Relaxed structures from a DFT study of the etch step CHF3(g) → CHF2 (on 1 Cu) + F (on 3 Cu) (CHF3 breaking its C-F bond) on bare Cu(100)

They can include metastable forms and reference structures, such as a clean host or a free molecule. Learned potentials proposed many of the starting structures, and made any amorphous part.

A slab (CCu64F3H), relaxed in r2SCAN+rVV10 with the first 32 atoms held:
69
Lattice="10.07 0 0 0 10.07 0 0 0 22.5" pbc="T T F"
Cu 1.259 1.259 6
Cu 3.776 1.259 6
Cu 6.294 1.259 6
Cu 8.811 1.259 6
Cu 1.259 3.776 6
Cu 3.776 3.776 6
Cu 6.294 3.776 6
Cu 8.811 3.776 6
Cu 1.259 6.294 6
Cu 3.776 6.294 6
Cu 6.294 6.294 6
Cu 8.811 6.294 6
Cu 1.259 8.811 6
Cu 3.776 8.811 6
Cu 6.294 8.811 6
Cu 8.811 8.811 6
Cu 0 0 7.78
Cu 2.518 0 7.78
Cu 5.035 0 7.78
Cu 7.552 0 7.78
Cu 0 2.518 7.78
Cu 2.518 2.518 7.78
Cu 5.035 2.518 7.78
Cu 7.552 2.518 7.78
Cu 0 5.035 7.78
Cu 2.518 5.035 7.78
Cu 5.035 5.035 7.78
Cu 7.552 5.035 7.78
Cu 0 7.552 7.78
Cu 2.518 7.552 7.78
Cu 5.035 7.552 7.78
Cu 7.552 7.552 7.78
Cu 1.257 1.26 9.579
Cu 3.775 1.259 9.577
Cu 6.294 1.258 9.577
Cu 8.811 1.259 9.578
Cu 1.258 3.776 9.578
Cu 3.776 3.777 9.58
Cu 6.291 3.775 9.576
Cu 8.814 3.773 9.572
Cu 1.259 6.294 9.578
Cu 3.777 6.292 9.581
Cu 6.291 6.295 9.579
Cu 8.814 6.296 9.574
Cu 1.258 8.812 9.578
Cu 3.776 8.812 9.578
Cu 6.295 8.812 9.579
Cu 8.812 8.813 9.579
Cu 0 0 11.315
Cu 2.517 0 11.314
Cu 5.034 0.001 11.313
Cu 7.553 0.002 11.314
Cu 2.516 2.518 11.314
Cu 5.035 2.514 11.314
Cu 7.552 2.521 11.313
Cu 10.067 2.52 11.316
Cu 2.513 5.035 11.313
Cu 5.037 5.032 11.32
Cu 7.559 5.031 11.296
Cu 10.066 5.036 11.315
Cu 7.556 7.55 11.313
Cu 0 7.552 11.315
Cu 2.516 7.553 11.314
Cu 5.033 7.557 11.311
H 7.23 5.371 14.026
F 5.234 5.344 14.23
F 6.402 7.174 14.324
C 6.425 5.858 14.584
F 6.578 5.692 15.898
